Relaxed surfaces of MoTi3N4 (Cmmm)

Miller indices refer to the conventional cell with roughly a = 8.5 Å, b = 6.0 Å, c = 3.0 Å. A slab's termination, or an adsorbate's site, needn't be the most stable one. Unless it was free, the lattice is the bulk crystal's, which may come from another functional.

A (100) slab (3 Mo, 12 N and 9 Ti atoms), relaxed in r2SCAN with the first 8 atoms held:
24
Lattice="2.9983 0 0 0 6.0262 0 0 0 25.3842" pbc="T T F"
N 0 3.013 11.604
N 0 0 11.701
Ti 1.499 1.507 11.653
Ti 1.499 4.52 11.653
Ti 0 0 13.78
N 1.499 1.443 13.78
Mo 0 3.013 13.78
N 1.499 4.583 13.78
N 0 0 7.2
N 0 3.013 7.425
Ti 1.499 1.46 7.52
Ti 1.499 4.566 7.52
Mo 0 0 9.431
N 1.499 1.562 9.511
N 1.499 4.464 9.511
Ti 0 3.013 9.558
N 0 0 15.825
Ti 1.499 1.466 15.956
N 0 3.013 15.98
Ti 1.499 4.56 15.956
Mo 0 0 17.875
Ti 0 3.013 17.952
N 1.499 1.557 18.128
N 1.499 4.469 18.128

A (021) slab (5 Mo, 20 N and 15 Ti atoms), relaxed in r2SCAN with the first 8 atoms held:
40
Lattice="6.0141 0 0 -0.0053 6.0141 0 0 0 23.2911" pbc="T T F"
Mo 0.03 0.03 11.646
Ti 3.037 0.03 11.646
N 4.505 1.567 11.646
Ti 0.027 3.037 11.646
Ti 3.034 3.037 11.646
N 1.563 4.506 11.646
N 4.504 4.508 11.601
N 1.564 1.565 11.69
N 1.491 1.493 7.176
N 4.559 1.509 7.35
N 1.505 4.561 7.35
N 4.543 4.547 7.402
Ti 0.025 0.026 7.498
Ti 3.012 0.059 7.513
Ti 0.056 3.012 7.513
Mo 2.969 2.971 7.585
Mo 1.601 1.602 9.405
N 3.068 0.007 9.513
N 0.07 0.07 9.456
Ti 4.501 1.564 9.518
N 0.004 3.068 9.513
Ti 1.56 4.502 9.518
N 3.118 3.121 9.602
Ti 4.604 4.608 9.562
Ti 1.464 1.465 13.729
N 2.949 2.952 13.689
N 3.005 0.052 13.778
Ti 4.508 1.571 13.774
N 0.05 3.005 13.778
Ti 1.567 4.509 13.774
N 5.998 6.003 13.835
Mo 4.467 4.471 13.887
Mo 3.099 3.102 15.706
Ti 0.034 0.034 15.793
Ti 3.061 0 15.778
Ti -0.003 3.061 15.778
N 1.525 1.526 15.889
N 4.563 1.512 15.941
N 1.508 4.564 15.941
N 4.577 4.581 16.115
